Relaxed structures: Pm-3n V3Sb(100) on Fm-3m HfN(100)

2 cells of V3Sb(100) on 5 of HfN(100), with [01-1] along [01-3]; the film is strained by +3.0% and +3.0% in the plane and −1.4% along its normal. The learned potential PET-MAD placed the film on the substrate, for up to three pairs of terminations. DFT then relaxed up to 6 Å on each side of the interface, with the rest of the substrate held and the rest of the film rigid, and the same atoms of each slab alone.

The interface (30 Hf, 30 N, 10 Sb and 30 V atoms), relaxed in r2SCAN+rVV10:
100
Lattice="3.192 6.3839 0 -6.3839 3.192 0 0 0 38.4" pbc="T T F"
N -6.377 3.192 7.166
N -3.185 3.192 7.166
N 0.007 3.192 7.166
N -3.185 6.384 7.166
N 0.007 6.384 7.166
Hf -1.591 1.596 7.367
Hf -4.783 4.788 7.367
Hf -1.591 4.788 7.367
Hf 1.601 4.788 7.367
Hf -1.591 7.98 7.367
N -1.592 1.595 9.505
Hf -6.382 3.191 9.527
Hf -3.19 3.191 9.527
Hf 0.002 3.191 9.527
N -4.784 4.787 9.505
N -1.592 4.787 9.505
N 1.6 4.787 9.505
Hf -3.19 6.383 9.527
Hf 0.002 6.383 9.527
N -1.592 7.979 9.505
N 0 0 11.778
Hf -1.596 1.596 11.778
N -3.192 3.192 11.778
N 0 3.192 11.778
Hf -4.788 4.788 11.778
Hf -1.596 4.788 11.778
Hf 1.596 4.788 11.778
N -3.192 6.384 11.778
N 0 6.384 11.778
Hf -1.596 7.98 11.778
N -1.593 1.59 14.022
N -4.795 4.784 14.042
N -1.596 4.788 13.996
N 1.603 4.793 14.042
N -1.599 7.986 14.022
Hf 0 0 14.056
Hf -3.187 3.194 14.056
Hf 0.006 3.197 14.057
Hf -3.198 6.379 14.057
Hf -0.006 6.382 14.056
Hf -1.603 1.6 16.318
Hf -4.777 4.791 16.331
Hf -1.596 4.788 16.253
Hf 1.584 4.785 16.332
Hf -1.59 7.977 16.318
N 0 0 16.375
N -3.202 3.192 16.355
N 0.01 3.184 16.357
N -3.202 6.392 16.357
N 0.009 6.385 16.355
N -1.596 4.788 18.378
N -1.595 1.584 18.46
N -1.597 7.992 18.46
Hf -0.016 3.217 18.644
N -4.792 4.8 18.583
N 1.6 4.777 18.582
Hf -3.176 6.36 18.643
Hf 0 0.001 18.689
Hf -3.186 3.263 18.675
Hf -0.007 6.314 18.676
V -1.606 1.848 20.469
V -1.587 7.728 20.469
V 1.408 4.413 20.82
V -4.596 5.169 20.826
Sb -1.596 4.79 21.344
Sb 0.001 0.002 21.629
V -3.537 2.917 21.697
V 0.345 6.662 21.698
V -0.882 2.371 22.719
V -2.308 7.208 22.72
Sb 1.596 3.195 23.697
V -2.803 4.373 23.873
V -0.389 5.21 23.873
Sb -3.192 1.599 23.996
V -5.101 3.615 23.958
V 1.909 5.968 23.959
V -0.772 2.404 25.076
V -2.419 7.173 25.077
V -3.599 2.821 26.302
Sb -6.379 3.193 26.301
V 1.189 4.417 26.302
Sb -1.591 4.789 26.301
V -4.377 5.164 26.3
V 0.411 6.759 26.3
V -0.802 2.394 27.528
V -2.398 7.181 27.528
Sb 1.592 3.192 28.643
Sb -0.004 7.979 28.643
V -2.801 4.388 28.748
V 1.987 5.984 28.748
V -5.182 3.594 28.761
V -0.394 5.19 28.761
V -0.803 2.393 29.966
V -2.399 7.181 29.966
V -3.649 2.9 30.888
V 1.139 4.495 30.888
V -4.37 5.067 30.883
V 0.418 6.663 30.883
Sb -1.612 4.78 31.322
Sb 3.176 6.377 31.322

The strained slab of Pm-3n V3Sb(100) alone (10 Sb and 30 V atoms), relaxed in r2SCAN+rVV10:
40
Lattice="3.192 6.3839 0 -6.3839 3.192 0 0 0 24" pbc="T T F"
V -1.804 2.062 6.497
V -1.393 7.519 6.498
Sb -0.002 0.003 7.365
Sb -1.598 4.791 7.365
V 1.228 4.29 7.706
V -4.426 5.292 7.706
V -3.61 2.847 7.811
V 0.414 6.735 7.811
V -0.756 2.412 8.67
V -2.438 7.171 8.671
V -5.172 3.605 9.96
V -2.813 4.392 9.962
V -0.381 5.191 9.96
V 1.979 5.978 9.962
Sb -3.193 1.6 10.092
Sb 1.595 3.196 10.079
V -0.805 2.392 11.195
V -2.388 7.184 11.195
V -3.598 2.822 12.41
Sb -6.378 3.193 12.409
V 1.19 4.418 12.41
Sb -1.59 4.79 12.409
V -4.376 5.164 12.408
V 0.412 6.76 12.408
V -0.801 2.394 13.637
V -2.397 7.182 13.637
Sb 1.593 3.192 14.752
Sb -0.003 7.98 14.752
V -5.181 3.595 14.87
V -2.8 4.388 14.856
V -0.393 5.191 14.87
V 1.988 5.984 14.856
V -0.802 2.394 16.074
V -2.398 7.181 16.074
V -3.648 2.9 16.996
V 1.14 4.496 16.996
V -4.369 5.067 16.991
V 0.419 6.663 16.991
Sb -1.611 4.781 17.43
Sb 3.177 6.377 17.43

The interface (30 Hf, 30 N, 10 Sb and 30 V atoms), relaxed in r2SCAN+rVV10:
100
Lattice="3.192 6.3839 0 -6.3839 3.192 0 0 0 38.4" pbc="T T F"
N -6.377 3.192 6.969
N -3.185 3.192 6.969
N 0.007 3.192 6.969
N -3.185 6.384 6.969
N 0.007 6.384 6.969
Hf -1.591 1.596 7.17
Hf -4.783 4.788 7.17
Hf -1.591 4.788 7.17
Hf 1.601 4.788 7.17
Hf -1.591 7.98 7.17
N -1.592 1.595 9.308
Hf -6.382 3.191 9.33
Hf -3.19 3.191 9.33
Hf 0.002 3.191 9.33
N -4.784 4.787 9.308
N -1.592 4.787 9.308
N 1.6 4.787 9.308
Hf -3.19 6.383 9.33
Hf 0.002 6.383 9.33
N -1.592 7.979 9.308
N 0 0 11.581
Hf -1.596 1.596 11.581
N -3.192 3.192 11.581
N 0 3.192 11.581
Hf -4.788 4.788 11.581
Hf -1.596 4.788 11.581
Hf 1.596 4.788 11.581
N -3.192 6.384 11.581
N 0 6.384 11.581
Hf -1.596 7.98 11.581
Hf -0.001 0 13.849
N -4.795 4.783 13.814
N -1.597 4.788 13.816
N 1.602 4.793 13.814
N -1.596 1.592 13.857
Hf -3.192 3.197 13.877
Hf 0.008 3.19 13.857
Hf -3.201 6.387 13.857
Hf -0.002 6.38 13.877
N -1.597 7.985 13.857
N -0.001 0.001 16.146
Hf -4.798 4.79 16.116
Hf -1.598 4.789 16.097
Hf 1.603 4.787 16.116
Hf -1.566 1.592 16.175
N -3.191 3.179 16.154
N -0.006 3.19 16.177
N -3.189 6.388 16.177
N -0.003 6.399 16.154
Hf -1.629 7.985 16.175
N -4.843 4.739 18.215
N -1.598 4.789 18.247
N 1.648 4.84 18.215
N -1.581 1.607 18.422
Hf -3.173 3.202 18.384
Hf -0.024 6.377 18.383
N -1.614 7.971 18.422
Hf 0.031 3.245 18.554
Hf -3.226 6.333 18.555
Hf -0.002 0.001 18.827
V -1.702 1.821 20.61
V -1.496 7.758 20.612
Sb -3.901 4.016 21.041
Sb 0.693 5.565 21.042
V 0.496 2.785 21.189
V -3.698 6.798 21.189
V -0.011 0.011 21.899
V -1.609 4.806 22.178
Sb -0.86 2.359 23.363
V -3.569 2.767 23.406
V 1.196 4.329 23.401
V -4.406 5.27 23.396
V 0.359 6.831 23.4
Sb -2.353 7.244 23.365
V -1.607 4.801 24.524
V -0.012 0.013 24.558
V -2.034 2 25.759
V 0.418 2.817 25.758
Sb -4.003 4.003 25.758
Sb 0.785 5.599 25.758
V -3.63 6.788 25.759
V -1.178 7.605 25.758
V -0.013 0.014 26.953
V -1.609 4.802 26.953
Sb -0.81 2.408 28.084
Sb -2.406 7.196 28.084
V -3.594 2.779 28.216
V 1.194 4.375 28.216
V -4.412 5.232 28.213
V 0.376 6.828 28.213
V -0.01 0.018 29.423
V -1.606 4.806 29.423
V -1.977 2.025 30.429
V 0.361 2.805 30.425
V -3.573 6.813 30.429
V -1.235 7.593 30.425
Sb -4 4.012 30.714
Sb 0.787 5.608 30.714
V -0.008 0.01 31.474
V -1.604 4.798 31.474

The strained slab of Pm-3n V3Sb(100) alone (10 Sb and 30 V atoms), relaxed in r2SCAN+rVV10:
40
Lattice="3.192 6.3839 0 -6.3839 3.192 0 0 0 24" pbc="T T F"
Sb -4.012 4.022 6.634
Sb 0.776 5.618 6.634
V -2.217 1.961 7.091
V 0.577 2.892 7.091
V -3.812 6.749 7.091
V -1.019 7.679 7.091
V -0.019 0.024 8.008
V -1.615 4.812 8.008
V -3.605 2.801 9.204
V 1.183 4.396 9.204
V -4.415 5.229 9.211
V 0.373 6.825 9.21
Sb -0.817 2.417 9.305
Sb -2.413 7.205 9.305
V -0.02 0.023 10.422
V -1.616 4.811 10.422
V -2.041 2.006 11.651
V 0.411 2.823 11.651
Sb -4.01 4.009 11.651
Sb 0.778 5.605 11.651
V -3.637 6.794 11.651
V -1.185 7.611 11.651
V -0.02 0.02 12.845
V -1.616 4.808 12.845
Sb -0.817 2.414 13.976
Sb -2.413 7.202 13.976
V -3.602 2.785 14.108
V 1.186 4.381 14.108
V -4.419 5.238 14.105
V 0.369 6.834 14.105
V -0.017 0.024 15.316
V -1.613 4.812 15.316
V -1.984 2.031 16.321
V 0.353 2.811 16.317
V -3.58 6.819 16.321
V -1.243 7.599 16.317
Sb -4.008 4.018 16.607
Sb 0.78 5.614 16.607
V -0.015 0.016 17.366
V -1.611 4.804 17.366
